Relaxed structures: Ca3V on amorphous Al2O3

The learned potential PET-MAD made the oxide and the electrode by melting and quenching. DFT then relaxed the atoms toward forces of 0.1 eV/Å.

A periodic stack of oxide and electrode (Al58Ca26O87V8), relaxed in r2SCAN:
179
Lattice="10.5 0 0 0 10.5 0 0 0 26.655" pbc="T T T"
Al 1.966 6.054 0.012
O 8.403 2.297 0.14
O 0.324 6.554 0.306
O 8.327 8.233 0.296
O 8.576 5.662 0.401
O 5.893 6.643 0.402
Al 1.048 2.79 0.517
Al 8.069 10.078 0.531
O 2.849 2.291 0.838
Al 4.261 1.214 1.029
O 1.408 9.28 0.977
O 10.127 3.766 1.17
O 3.716 10.014 1.229
O 0.354 1.22 1.345
Al 4.692 5.631 1.252
Al 6.949 7.75 1.267
O 3.091 6.306 1.466
Al 10.014 5.524 1.633
O 6.606 9.414 1.597
Al 8.851 2.386 1.912
O 8.285 0.626 2.011
O 5.465 1.425 2.274
Al 2.369 9.564 2.434
O 7.464 3.421 2.5
O 5.387 4.942 2.672
O 7.002 7 2.823
Al 6.688 0.154 2.9
O 0.782 6.006 2.858
Al 0.03 0.628 3.033
Al 7.256 5.151 3.065
O 8.98 5.552 3.114
Al 2.438 6.411 3.092
Al 6.069 2.688 3.416
O 1.818 0.377 3.471
O 9.896 2.24 3.461
O 2.425 8.156 3.571
O 9.809 9.73 3.737
O 5.964 9.53 4.188
O 6.986 1.375 4.273
O 3.025 5.294 4.26
Al 10.205 5.996 4.288
Al 6.49 7.85 4.258
O 4.781 3.201 4.507
Al 4.869 5.037 4.561
O 6.822 4.736 4.746
O 5.169 6.878 4.766
Al 10.294 2.94 5.024
Al 2.194 0.699 5.219
O 0.018 7.543 5.187
Al 9.326 8.998 5.204
O 0.052 4.649 5.298
Al 1.73 8.159 5.27
O 7.857 7.902 5.409
O 3.973 0.859 5.453
O 0.997 1.875 5.719
Al 5.189 10.089 5.742
Al 7.607 1.335 5.923
O 8.815 2.722 6.029
O 1.662 9.715 6.02
Al 2.6 5.14 6.112
Al 4.515 2.568 6.181
Al 7.533 4.053 6.213
O 2.619 7.027 6.278
O 8.93 10.408 6.311
O 4.406 5.144 6.379
Al 4.55 7.023 6.46
O 4.399 8.82 6.565
O 6.421 2.708 6.652
O 6.515 0.136 6.828
O 8.264 5.449 6.955
Al 7.559 7.039 7.021
O 5.928 6.998 7.591
Ca 10.37 5.182 7.721
Ca 10.458 1.329 7.757
Al 7.977 10.002 7.911
Ca 2.717 9.145 7.981
O 8.245 8.242 8.108
Ca 3.012 3.646 8.743
Ca 6.01 1.721 8.78
Ca 6.033 7.943 9.616
Ca 9.655 8.226 9.902
V 9.122 3.837 10.372
Ca 2.192 6.505 10.785
Ca 2.539 0.718 10.989
Ca 8.47 0.785 11.188
V 9.331 5.324 11.218
Ca 5.936 4.588 11.362
V 1.08 3.549 11.473
V 2.727 3.682 12.047
Ca 4.155 8.476 13.225
Ca 7.792 7.492 13.418
Ca 0.606 9.467 13.533
Ca 8.576 3.526 13.629
Ca 5.19 1.513 13.882
Ca 0.838 5.825 13.958
Ca 1.571 2.368 14.731
Ca 4.5 5.203 14.945
Ca 8.449 0.579 15.862
V 2.893 10.237 16.018
V 2.475 7.624 16.12
V 1.222 10.168 16.481
Ca 5.591 8.512 16.636
V 1.911 6.185 16.97
Ca 9.668 7.816 16.994
Ca 8.256 4.254 17.254
Ca 4.488 2.658 17.809
Ca 0.675 2.205 18.27
O 1.756 6.397 19.047
Ca 2.436 8.732 19.068
O 4.575 4.732 19.237
O 9.388 7.465 19.254
O 7.61 4.396 19.408
O 5.31 1.822 19.688
Al 3.189 5.646 19.812
Al 6.161 5.207 19.864
O 6.507 6.926 19.909
Al 0.259 6.634 19.985
Al 9.083 3.767 20.303
Al 8.034 7.868 20.281
O 6.964 9.31 20.307
Al 6.084 0.349 20.373
O 3.791 7.197 20.698
Al 5.415 8.14 20.767
O 10.202 5.186 20.862
O 4.63 9.822 20.997
Al 5.483 2.775 21.171
O 0.971 7.692 21.281
O 2.392 5.121 21.351
O 5.765 4.572 21.582
O 6.707 1.457 21.653
O 8.649 3.37 21.957
O 8.65 7.551 21.952
Al 2.469 6.854 22.108
Al 0.818 4.771 22.183
O 4.218 2.308 22.301
O 5.973 7.56 22.378
Al 3.839 10.237 22.48
O 2.287 0.629 22.739
Al 7.847 2.148 22.815
Al 5.436 5.882 22.767
Al 10.247 7.506 22.847
Al 2.554 2.399 22.95
O 0.983 3.17 22.959
O 2.916 8.689 23.131
O 0.993 6.235 23.216
O 3.815 6.273 23.361
Al 7.552 7.502 23.413
O 10.453 9.254 23.458
O 9.159 1.268 23.7
Al 1.575 9.821 23.702
O 4.908 0.234 23.788
O 7.465 9.226 24.019
Al 4.894 1.992 24.086
O 6.62 2.336 24.126
O 6.509 6.093 24.205
Al 10.314 2.602 24.289
Al 9.057 10.082 24.304
O 9.12 7.182 24.381
Al 3.746 7.655 24.43
O 3.342 2.804 24.478
O 9.548 4.013 24.835
Al 5.987 9.814 24.866
O 4.668 8.77 25.441
O 1.966 10.089 25.371
O 0.722 1.87 25.627
Al 6.092 5.415 25.76
O 2.625 7.411 25.753
O 6.897 0.307 25.993
Al 6.826 2.173 25.966
O 9.539 10.167 26.002
Al 3.447 3.36 26.146
O 6.924 3.982 26.06
Al 9.314 7.011 26.119
O 4.979 1.997 26.167
Al 8.707 4.015 26.325
O 4.475 4.796 26.335
O 1.909 4.309 26.441
Al 2.913 9.079 26.51
Al 0.644 0.183 26.551

A periodic stack of oxide and electrode (Al58Ca26O87V8), relaxed in r2SCAN:
179
Lattice="10.5 0 0 0 10.5 0 0 0 26.386" pbc="T T T"
O 7.581 5.303 0.161
O 7.021 2.875 0.3
O 2.108 1.482 0.439
Al 8.188 1.588 0.591
O 6.696 7.731 0.834
O 2.05 9.465 1.248
O 0.097 3.124 1.291
Al 2.055 7.655 1.256
O 4.947 3.598 1.441
O 3.953 7.787 1.416
Al 0.243 9.53 1.371
Al 6.675 4.398 1.451
Al 1.236 4.526 1.61
Al 2.193 0.619 1.925
O 0.221 7.914 1.984
O 2.067 6.134 2.127
O 8.595 1.652 2.244
O 10.16 5.122 2.427
O 0.505 0.392 2.532
Al 9.367 3.479 2.535
O 6.094 5.717 2.586
Al 6.971 7.235 2.589
Al 3.931 3.166 2.836
O 2.373 3.893 2.854
O 7.675 3.967 2.85
O 3.485 1.364 3.003
Al 10.19 6.702 3.134
Al 4.22 7.87 3.157
Al 9.664 1.068 3.491
O 5.919 8.353 3.502
O 8.479 7.162 3.554
Al 2.324 5.456 3.86
O 3.429 9.236 4.039
O 9.867 2.753 4.111
Al 6.494 4.487 4.147
O 3.802 6.494 4.221
O 4.793 3.722 4.321
Al 3.974 0.423 4.412
O 0.924 6.473 4.424
O 9.12 10.392 4.563
O 5.715 0.379 4.984
Al 6.096 9.123 5.113
O 6.545 6.009 5.21
O 7.238 3.177 5.305
O 2.242 4.312 5.321
Al 8.229 6.791 5.386
Al 8.988 3.54 5.452
O 9.094 5.258 5.515
Al 4.899 6.463 5.67
Al 3.131 8.939 5.882
Al 9.138 9.412 5.933
O 3.122 0.258 5.979
Al 6.383 1.799 6.022
O 9.718 7.744 6.032
O 4.8 8.231 6.035
O 7.493 8.616 5.992
Al 3.808 3.764 6.09
Al 0.661 6.774 6.141
Al 1.115 3.825 6.632
O 1.989 7.884 6.63
O 4.815 2.347 6.683
O 10.041 2.903 6.76
O 4.27 5.322 6.799
O 2.481 2.918 7.347
O 7.424 1.421 7.402
O 0.827 5.446 7.358
O 9.521 10.317 7.385
Al 3.431 1.274 7.507
Al 9.267 1.606 7.948
Ca 2.867 6.39 8.294
Ca 7.451 9.633 8.502
Ca 0.671 9.746 8.824
Ca 6.301 2.567 9.167
Ca 9.763 5.258 9.308
Ca 1.96 2.744 9.716
Ca 3.855 9.973 10.304
Ca 6.001 6.67 10.503
V 9.552 1.616 10.806
Ca 9.638 8.512 11.702
V 0.57 1.041 11.928
Ca 2.395 6.23 11.91
Ca 6.851 0.185 12.209
V 0.117 3.087 12.449
Ca 7.604 3.911 12.431
Ca 3.856 2.839 12.69
Ca 2.623 9.514 13.785
V 9.259 1.302 13.908
Ca 6.118 7.501 14.198
Ca 10.23 5.62 14.487
V 8.892 2.705 14.876
Ca 9.304 8.898 15.264
Ca 1.479 2.141 15.494
Ca 5.737 1.19 15.61
V 7.341 4.797 15.772
Ca 3.74 5.407 15.896
V 7.551 6.207 16.799
O 9.907 9.196 17.392
Ca 1.621 8.927 17.532
Ca 8.775 0.741 17.572
Ca 10.004 4.824 17.942
V 8.902 7.917 18.24
Ca 5.743 8.231 18.385
Ca 6.131 3.689 18.49
Al 2.814 1.406 18.582
Al 5.966 0.642 19.003
O 4.577 1.804 19.143
O 1.99 10.365 19.233
O 7.411 1.916 19.327
O 10.111 3.547 19.821
O 9.786 0.814 19.896
O 5.234 9.85 20.019
O 2.393 2.464 20.063
Al 8.892 2.327 20.216
O 4.765 4.29 20.226
Al 8.585 9.645 20.151
Al 7.991 6.873 20.314
O 5.056 7.22 20.472
Al 0.773 10.488 20.455
Al 4.173 2.682 20.705
Al 1.143 3.505 20.705
Al 5.404 5.641 21.067
O 10.23 9.144 21.086
O 1.857 5.044 21.238
O 7.17 5.42 21.189
Al 4.694 8.744 21.229
Ca 0.307 6.807 21.296
O 5.577 1.929 21.714
O 7.98 10.378 21.715
O 8.231 2.72 21.858
O 1.455 0.291 22.088
O 8.181 7.74 22.067
Al 7.136 1.315 22.294
O 0.578 2.928 22.329
Al 8.143 4.464 22.324
O 3.193 8.734 22.312
O 3.558 3.101 22.412
Al 3.096 4.777 22.477
O 9.713 5.213 22.598
O 4.712 5.555 22.745
Al 9.239 9.27 22.676
O 5.58 8.936 22.78
Al 1.7 9.313 23.071
Al 0.652 1.412 23.179
Al 7.008 8.106 23.341
Al 4.852 2.223 23.351
O 0.335 8.223 23.447
Al 0.44 4.309 23.455
O 9.857 0.283 23.602
O 4.015 0.745 23.826
O 2.005 5.153 23.847
Al 4.13 9.438 23.79
O 7.374 4.587 23.929
O 6.515 1.246 23.967
O 8.192 9.065 24.237
Al 5.603 5.293 24.323
O 1.546 1.905 24.574
O 6.544 6.924 24.603
O 2.449 9.647 24.642
O 4.994 3.556 24.71
O 10.104 3.821 24.946
Al 8.667 4.797 25.174
Al 0.146 7.739 25.18
Al 9.066 10.384 25.203
Al 2.867 0.857 25.296
O 9.301 6.571 25.311
O 5.087 9.134 25.327
Al 5.986 0.221 25.367
Al 2.571 5.595 25.494
O 4.32 6.142 25.53
O 1.634 7.087 25.945
O 9.67 1.384 26.022
Al 7.712 7.017 25.976
Al 0.673 2.553 26.09
O 10.123 9.2 26.104
O 7.511 0.128 26.239
O 4.68 1.156 26.183
Al 5.274 2.781 26.294
O 1.921 4.261 26.381
Al 5.014 7.661 26.369

A periodic stack of oxide and electrode (Al58Ca26O87V8), relaxed in r2SCAN:
179
Lattice="10.5 0 0 0 10.5 0 0 0 27.123" pbc="T T T"
O 3.658 1.657 0.166
O 6.236 7.63 0.195
O 0.316 10.49 0.338
O 6.433 0.226 0.358
O 8.611 1.944 0.463
Al 6.89 6.109 0.643
Al 7.056 9.087 0.643
Al 9.741 7.445 0.77
Al 1.583 9.458 1.044
Al 10.141 1.392 1.135
Al 3.946 6.474 1.113
O 5.391 5.286 1.242
O 8.354 6.683 1.64
Al 7.468 1.096 1.732
O 0.675 8.041 1.694
Al 2.869 1.734 1.893
O 3.435 3.423 1.854
O 6.316 2.387 2.035
O 4.279 7.882 2.042
O 1.022 2.062 2.135
Al 5.251 3.709 2.143
O 2.562 10.411 2.118
O 2.564 5.916 2.212
O 7.435 9.753 2.32
O 9.225 1.109 2.674
Al 1.299 6.923 2.988
Al 2.933 4.502 3.155
O 10.416 5.76 3.197
Al 8.693 6.254 3.289
Al 0.099 1.553 3.675
O 4.635 4.343 3.711
Al 4.682 8.034 3.674
O 3.381 1.623 3.772
O 7.835 4.853 3.818
Al 2.723 10.453 3.888
Al 7.676 9.26 3.997
O 8.782 7.801 4.223
O 6.274 8.24 4.41
O 1.03 0.208 4.466
O 1.707 7.659 4.45
O 3.741 9.235 4.508
O 1.862 4.621 4.566
Al 0.075 4.651 4.586
O 10.355 2.884 4.804
O 4.345 6.661 4.896
O 7.888 0.085 5.134
O 5.927 2.496 5.201
Al 4.226 2.187 5.27
Al 4.919 4.987 5.293
Al 7.848 4.577 5.534
O 9.436 5.571 5.743
Al 2.981 7.74 5.728
Al 7.184 1.529 5.864
Al 9.121 7.373 5.946
Al 6.025 7.465 6.042
O 6.396 5.529 6.069
Al 0.756 9.946 6.077
O 3.808 3.848 6.181
O 8.312 3.006 6.355
Al 2.247 4.737 6.36
O 3.714 1.017 6.45
O 10.203 8.598 6.528
Al 10.186 2.581 6.718
O 2.258 9.211 6.698
O 2.37 6.393 6.829
O 4.64 8.284 6.798
O 10.483 0.823 6.906
O 7.616 7.745 6.861
O 0.942 3.825 7.087
Al 3.897 9.898 7.262
O 6.849 1.005 7.509
Ca 8.566 9.954 7.591
Ca 1.2 7.79 8.254
Ca 3.518 2.204 8.427
Ca 7.355 2.941 8.647
Al 5.913 0.188 8.924
V 0.527 0.887 9.122
Ca 7.331 7.24 9.23
Ca 0.454 4.287 9.432
V 0.022 10.2 10.316
Ca 3.647 9.469 10.631
V 7.683 10.169 10.761
V 9.234 2.01 10.852
V 6.804 1.116 11.326
Ca 5.033 4.496 11.482
V 8.306 3.338 11.637
Ca 10.135 7.402 11.749
Ca 2.001 1.842 11.905
V 0.079 4.27 12.598
V 1.728 4.85 12.602
Ca 6.371 8.391 13.049
Ca 9.185 0.473 13.608
Ca 5.197 1.704 14.237
Ca 7.74 4.806 14.461
Ca 2.746 9.329 14.623
Ca 0.453 6.441 15.017
Ca 4.128 5.594 15.159
Ca 1.289 2.902 15.363
Ca 6.793 8.371 16.701
Ca 7.702 1.746 16.931
Ca 10.271 9.426 17.071
Ca 9.302 5.277 18.025
Ca 3.863 0.111 18.132
Ca 2.215 6.993 18.335
Ca 0.534 1.89 18.745
Ca 5.317 5.105 18.988
O 10.33 10.315 19.319
Al 8.498 9.96 19.477
O 2.928 9.068 19.643
O 0.644 7.879 19.708
Al 8.148 2.233 20.049
Al 1.229 9.509 20.145
O 9.379 5.786 20.229
O 3.517 6.287 20.195
O 4.964 1.304 20.442
O 6.825 3.491 20.469
O 6.733 6.008 20.528
O 5.57 8.807 20.534
Al 3.037 1.8 20.572
O 7.591 0.568 20.697
Al 9.845 7.404 20.713
Al 3.877 8.033 20.691
O 8.4 8.45 20.683
O 3.772 3.609 20.775
O 1.231 1.997 20.955
Al 8.073 4.835 21.022
Al 6.846 7.657 21.045
Al 5.948 10.494 21.133
Al 5.366 2.874 21.183
O 9.17 3.268 21.207
Al 2.961 5.102 21.462
Al 0.31 3.177 21.802
O 1.139 4.796 21.892
O 1.012 9.816 21.899
O 3.577 7.85 22.348
O 3.19 1.366 22.392
O 0.005 7.423 22.437
Al 1.533 0.862 22.732
O 8.533 5.406 22.711
O 6.398 7.431 22.781
O 5.526 10.478 22.82
O 5.519 2.806 22.915
Al 10.369 5.747 22.86
O 3.846 5.279 23.008
O 0.559 2.385 23.376
Al 4.667 6.924 23.365
Al 0.967 8.701 23.461
Al 4.52 1.387 23.602
Al 7.336 6.26 23.741
Al 4.855 4.091 23.968
O 1.851 10.256 24.127
O 5.903 5.457 24.337
Al 5.694 9.551 24.345
O 0.207 5.199 24.482
O 1.806 7.39 24.607
O 3.826 2.835 24.711
O 4.609 8.143 24.733
O 10.272 9.245 24.829
O 8.498 6.815 24.944
O 7.291 9.366 24.858
Al 0.454 3.214 24.976
O 4.846 0.43 25.114
Al 8.714 8.601 25.321
O 9.299 3.531 25.53
Al 3.102 8.076 25.629
Al 1.008 10.401 25.701
O 1.199 1.748 25.829
Al 9.27 5.369 25.76
Al 1.507 5.932 25.755
O 1.807 4.141 25.952
Al 2.756 2.631 26.09
O 6.268 2.685 26.098
Al 7.857 3.149 26.527
Al 5.346 1.287 26.583
O 2.295 9.315 26.57
O 3.054 6.604 26.677
O 7.836 4.944 26.844
O 10.477 6.27 26.778
O 8.743 8.666 27.108

A periodic stack of oxide and electrode (Al58Ca26O87V8), relaxed in r2SCAN:
179
Lattice="10.5 0 0 0 10.5 0 0 0 26.3066" pbc="T T T"
Al 7.535 7.209 0.264
O 8.099 0.656 0.355
O 5.055 3.379 0.441
O 5.752 6.845 0.482
Al 4.864 5.288 0.637
O 4.317 0.831 1.044
O 3.096 5.386 1.044
O 3.466 8.65 0.955
Al 6.625 3.296 1.227
O 6.777 9.038 1.156
Al 1.819 7.767 1.276
Al 0.584 2.287 1.401
O 0.497 6.384 1.405
Al 2.663 10.326 1.357
Al 5.124 8.248 1.591
O 8.562 7.377 1.749
Al 8.376 1.047 2.003
O 1.342 3.681 2.006
O 6.239 4.809 2.001
O 1.899 1.29 2.116
O 1.257 9.306 2.095
O 6.759 1.835 2.282
O 9.673 2.142 2.501
Al 1.877 5.322 2.489
Al 7.987 8.8 2.518
Al 5.196 0.954 2.587
O 9.064 10.117 2.663
Al 9.717 6.494 2.893
O 2.445 7.062 2.874
O 4.996 9.706 2.875
O 5.153 7.039 3.108
Al 2.458 2.684 3.234
O 3.107 4.351 3.517
Al 6.424 5.741 3.475
O 4.105 1.891 3.626
Al 0.297 9.443 3.671
O 0.487 5.524 3.802
O 8.132 6.04 3.921
O 9.835 7.968 3.974
Al 3.639 7.279 4.104
O 7.224 8.574 4.097
Al 10.156 1.93 4.208
Al 5.743 9.395 4.444
O 1.3 2.421 4.617
O 6.151 0.604 4.742
O 10.19 0.263 4.811
O 5.678 4.909 4.875
Al 3.923 4.607 5.028
O 1.688 9.114 5.028
O 8.708 2.556 5.079
Al 8.351 7.497 5.122
O 4.387 8.526 5.205
Al 4.625 1.808 5.345
Al 1.118 5.687 5.42
O 2.993 6.105 5.391
Al 7.336 1.513 5.736
O 3.511 3.186 5.957
Al 3.177 9.577 6.003
O 6.03 2.594 6.238
O 3.877 0.585 6.296
O 0.576 4.27 6.362
Al 9.462 3.464 6.509
Al 9.858 0.386 6.573
Al 1.639 2.688 6.56
Al 6.333 4.416 6.622
Al 1.033 8.421 6.578
O 0.604 6.783 6.652
O 8.136 0.548 6.96
O 10.395 2.001 6.994
O 8.057 4.173 7.21
O 2.612 8.652 7.391
O 10.42 9.471 7.383
Ca 4.245 6.853 7.87
Ca 4.216 2.461 8.231
Ca 8.436 8.607 8.196
Ca 0.768 5.547 8.681
Ca 8.148 1.616 9.229
Ca 7.322 5.182 9.335
Ca 1.974 9.34 9.485
Ca 1.432 2.366 10.578
Ca 5.617 9.499 10.667
V 3.351 5.021 10.762
V 3.819 6.681 11.052
Ca 5.391 2.731 11.847
Ca 9.614 9.781 11.825
Ca 0.636 6.195 12.34
Ca 6.929 6.532 12.667
V 2.778 3.797 13.235
Ca 9.244 2.995 13.254
V 3.655 5.306 13.335
Ca 2.863 9.076 13.277
V 1.35 1.4 13.957
Ca 7.025 0.119 14.288
V 0.367 0.143 14.615
V 9.464 8.159 14.605
Ca 5.771 3.72 15.439
Ca 5.444 7.629 15.792
V 9.034 9.03 16.035
Ca 3.454 0.873 16.24
Ca 2.248 4.641 16.16
Ca 8.877 5.633 16.497
Ca 10.304 1.75 17.034
Ca 1.23 8.149 17.119
Ca 7.194 0.258 18.246
Al 8.602 7.978 18.389
O 8.458 6.214 18.867
Ca 6.094 5.762 19.002
Ca 4.045 9.103 19.07
O 10.297 0.878 19.235
O 2.671 0.496 19.392
O 1.278 8.546 19.485
O 8.015 8.992 19.739
Al 1.083 10.304 19.746
O 7.657 1.829 19.8
Al 3.576 1.937 19.953
Al 9.129 5.162 20.123
O 4.904 3.255 20.241
Al 9.328 1.869 20.277
O 10.006 3.532 20.275
O 5.541 7.798 20.319
O 0.542 5.939 20.4
Al 6.573 2.891 20.635
O 2.509 3.366 20.567
O 7.368 4.472 20.586
Al 1.056 4.269 20.822
Al 1.708 7.351 20.808
Al 6.978 8.565 21.047
O 3.075 6.066 21.1
Al 3.895 4.418 21.243
O 3.231 8.538 21.219
Al 4.441 7.181 21.622
O 1.202 10.489 21.56
O 3.816 1.098 21.749
O 5.374 5.528 21.725
O 8.958 5.769 21.761
O 9.161 1.118 21.947
Al 2.902 10.094 21.97
Al 7.224 5.628 22.109
O 6.392 2.119 22.284
O 7.224 7.403 22.362
O 6.67 9.755 22.366
O 0.878 4.603 22.561
Al 10.412 6.145 22.609
O 0.936 7.612 22.594
Al 7.509 0.779 22.669
Al 0.174 0.713 22.776
Al 4.692 2.106 22.921
O 4.157 3.787 22.938
O 4.875 7.243 23.417
O 0.977 2.085 23.622
O 2.88 9.458 23.644
Al 5.021 5.335 23.663
Al 6.37 8.309 23.716
O 6.846 5.048 23.825
Al 0.355 3.765 23.996
Al 1.275 8.631 24.108
O 9.733 5.865 24.194
O 0.381 10.198 24.202
O 9.183 3.262 24.259
O 7.83 0.707 24.371
O 4.455 1.343 24.517
Al 8.269 4.691 24.888
Al 3.927 10.114 24.902
O 5.557 9.509 24.957
Al 1.277 1.194 25.146
O 7.653 8.275 25.091
O 4.156 5.149 25.185
Al 8.661 1.923 25.45
O 0.981 4.719 25.419
O 1.104 7.682 25.638
Al 7.191 9.935 25.713
O 2.503 2.695 25.831
O 2.444 0.081 25.879
Al 2.631 4.483 25.888
Al 10.452 6.204 25.867
Al 4.106 2.073 26.113
O 10.432 1.778 26.161
O 7.756 3.297 26.213
O 8.599 5.81 26.232

A periodic stack of oxide and electrode (Al58Ca26O87V8), relaxed in r2SCAN:
179
Lattice="10.5 0 0 0 10.5 0 0 0 25.8269" pbc="T T T"
O 7.475 8.13 0.144
O 9.954 9.804 0.09
Al 9.757 2.972 0.518
O 6.813 5.538 0.74
O 1.629 5.579 0.742
Al 10.485 5.977 0.815
O 8.871 1.538 1.199
O 1.021 2.826 1.23
O 4.277 1.343 1.325
O 3.891 4.303 1.328
O 6.351 3.089 1.413
O 2.246 9.146 1.433
Al 7.082 1.435 1.475
O 9.618 4.559 1.486
Al 4.771 9.971 1.554
O 6.523 10.265 1.569
Al 9.707 0.028 1.702
Al 7.128 8.625 1.877
O 10.486 7.333 2.016
O 5.327 8.173 1.97
Al 4.711 2.887 2.061
Al 2.515 5.098 2.14
O 0.641 0.638 2.433
Al 6.774 5.582 2.549
Al 1.58 7.916 2.497
O 8.765 9.296 2.61
O 2.839 6.75 2.805
O 7.619 7.122 2.824
Al 2.212 10.407 2.938
Al 1.068 2.418 2.995
Al 9.359 4.361 3.242
Al 4.489 7.251 3.215
O 3.997 10.054 3.178
O 7.206 1.548 3.293
O 7.635 4.307 3.408
Al 9.254 7.57 3.355
O 1.907 4.143 3.532
O 5.26 5.689 3.456
O 2.421 1.51 3.746
O 10.03 2.868 3.837
O 5.062 3.066 3.767
O 1.37 9.055 3.876
O 9.746 5.864 4.008
Al 6.825 3.027 4.38
Al 7.811 0.551 4.606
O 4.514 8.077 4.785
Al 4.784 9.84 4.758
Al 4.655 4.414 4.893
O 9.575 0.356 5.023
O 6.542 9.909 5.05
O 9.643 8.04 5.118
Al 0.22 9.48 5.231
Al 1.976 4.362 5.415
O 3.412 5.622 5.447
Al 2.739 1.701 5.457
O 7.799 2.073 5.596
Al 9.816 2.191 5.629
O 6.204 4.237 5.724
Al 9.775 6.216 5.742
O 1.182 2.584 5.833
O 3.647 0.183 5.868
O 3.504 3.258 5.863
Al 4.128 7.063 6.174
O 0.752 5.392 6.296
O 8.248 6.184 6.555
Ca 7.439 8.299 6.586
O 1.129 9.837 6.659
O 5.668 6.769 6.971
Al 6.765 5.288 7.123
O 3.202 7.98 7.323
Al 2.808 9.777 7.369
V 0.123 3.61 7.744
Ca 7.594 2.298 7.894
Ca 3.511 3.048 8.243
Ca 1.53 6.603 8.358
Ca 0.206 0.326 8.587
Ca 4.922 7.26 9.181
V 0.63 3.686 9.404
Ca 8.74 5.907 9.854
Ca 3.532 0.177 10.531
Ca 5.732 3.993 10.762
V 2.809 4.979 10.926
V 1.198 5.438 11.419
Ca 8.84 2.19 11.473
Ca 6.908 9.471 11.653
V 3.311 7.406 11.936
Ca 0.398 8.705 12.122
Ca 1.599 2.497 12.661
V 3.774 8.687 13.012
Ca 5.901 6.476 13.346
Ca 9.362 5.197 13.696
Ca 5.079 2.11 14.076
Ca 2.558 5.664 14.589
V 5.404 9.576 15.03
Ca 2.124 10.236 15.298
Ca 8.399 1.627 15.479
Ca 8.358 8.568 15.503
V 5.574 0.014 16.469
Ca 6.689 4.95 16.672
Ca 4.021 7.775 17.187
Ca 0.958 2.629 17.41
Ca 0.045 6.003 17.525
Al 3.151 4.899 18.032
Ca 4.964 2.428 18.379
Ca 0.407 9.146 18.651
O 2.87 3.217 18.814
Al 8.354 3.924 18.991
O 6.566 4.441 19.012
O 3.623 8.352 19.331
O 9.11 7.847 19.485
Al 4.676 9.778 19.47
O 8.233 2.204 19.631
O 3.856 5.632 19.586
O 1.092 6.848 19.6
O 6.561 9.787 19.639
O 0.288 2.815 19.707
Al 5.576 5.506 20.025
Al 7.486 8.315 19.999
O 0.394 0.227 20.134
Al 7.1 0.925 20.198
Al 1.947 2.863 20.248
O 6.231 7.109 20.232
O 9.362 5.069 20.336
Al 2.699 7.274 20.392
Al 9.699 1.492 20.481
O 5.614 1.8 20.546
Al 10.063 6.731 20.49
O 8.454 0.27 21.181
O 2.554 1.479 21.181
O 4.393 10.153 21.273
Al 10.311 4.027 21.45
O 1.821 8.698 21.377
Al 1.594 10.472 21.366
O 1.605 4.144 21.462
Al 4.275 1.525 21.712
O 5.972 5.283 21.836
O 7.736 8.205 21.771
O 9.88 2.411 22.002
O 3.14 6.482 21.964
O 4.209 3.372 22.194
Al 6.446 7.017 22.2
Al 3.001 4.732 22.315
O 10.373 6.956 22.264
Al 8.337 9.687 22.571
Al 5.835 3.83 22.82
Al 5.073 9.712 22.831
Al 0.836 8.444 22.887
O 0.77 10.308 22.948
O 7.18 2.685 22.967
O 5.059 7.949 23.01
O 9.566 4.572 23.058
O 6.742 10.097 23.239
O 4.557 0.885 23.429
Al 9.068 2.86 23.548
Al 9.225 6.222 23.515
O 9.465 8.786 23.648
Al 3.581 6.976 23.727
O 7.414 6.503 23.77
O 8.814 0.903 23.897
Al 7.059 1.178 23.917
O 2.947 5.208 24.002
O 2.211 8.208 24.204
Al 10.488 0.444 24.453
O 5.581 4.132 24.578
O 0.136 2.361 24.767
O 3.352 2.738 25.112
O 8.428 3.462 25.207
O 4.667 6.528 25.16
O 9.773 6.706 25.193
O 1.702 0.473 25.265
Al 4.488 1.259 25.256
Al 3.951 4.59 25.309
Al 6.428 6.778 25.314
Al 9.098 8.386 25.317
O 6.299 1.464 25.429
Al 2.521 9.433 25.522
Al 1.761 2.214 25.572
O 4.222 9.913 25.611
Al 6.849 3.918 25.786
